Relaxed crystal structures

Li7O2Br2Cl (I4/mmm), relaxed in r2SCAN:
{"group": "I4/mmm", "cell": {"a": 3.883, "c": 21.526}, "sites": [["Li", "2a", 0, 0, 0], ["Li", "4e", 0, 0, 0.1767], ["Li", "8g", 0, 0.5, 0.0891], ["O", "4e", 0, 0, 0.0888], ["Br", "4e", 0, 0, 0.3132], ["Cl", "2b", 0, 0, 0.5]]}

Li7O2BrCl2 (I4/mmm), relaxed in r2SCAN:
{"group": "I4/mmm", "cell": {"a": 3.875, "c": 20.608}, "sites": [["Li", "2a", 0, 0, 0], ["Li", "4e", 0, 0, 0.1882], ["Li", "8g", 0, 0.5, 0.0981], ["O", "4e", 0, 0, 0.0969], ["Br", "2b", 0, 0, 0.5], ["Cl", "4e", 0, 0, 0.3093]]}

Li7O2Cl3 (I4/mmm), relaxed in r2SCAN:
{"group": "I4/mmm", "cell": {"a": 3.826, "c": 20.431}, "sites": [["Li", "2a", 0, 0, 0], ["Li", "4e", 0, 0, 0.187], ["Li", "8g", 0, 0.5, 0.0948], ["O", "4e", 0, 0, 0.0944], ["Cl", "2b", 0, 0, 0.5], ["Cl", "4e", 0, 0, 0.3102]]}

Li4OBr2 (I4/mmm), relaxed in r2SCAN:
{"group": "I4/mmm", "cell": {"a": 3.913, "c": 13.735}, "sites": [["Li", "4c", 0, 0.5, 0], ["Li", "4e", 0, 0, 0.1373], ["O", "2a", 0, 0, 0], ["Br", "4e", 0, 0, 0.3481]]}

Li2BrCl (P3m1), relaxed in r2SCAN:
{"group": "P3m1", "cell": {"a": 4.028, "c": 6.461}, "sites": [["Li", "1a", 0, 0, 0], ["Li", "1b", "1/3", "2/3", 0.4668], ["Br", "1a", 0, 0, 0.6047], ["Cl", "1b", "1/3", "2/3", 0.1019]]}
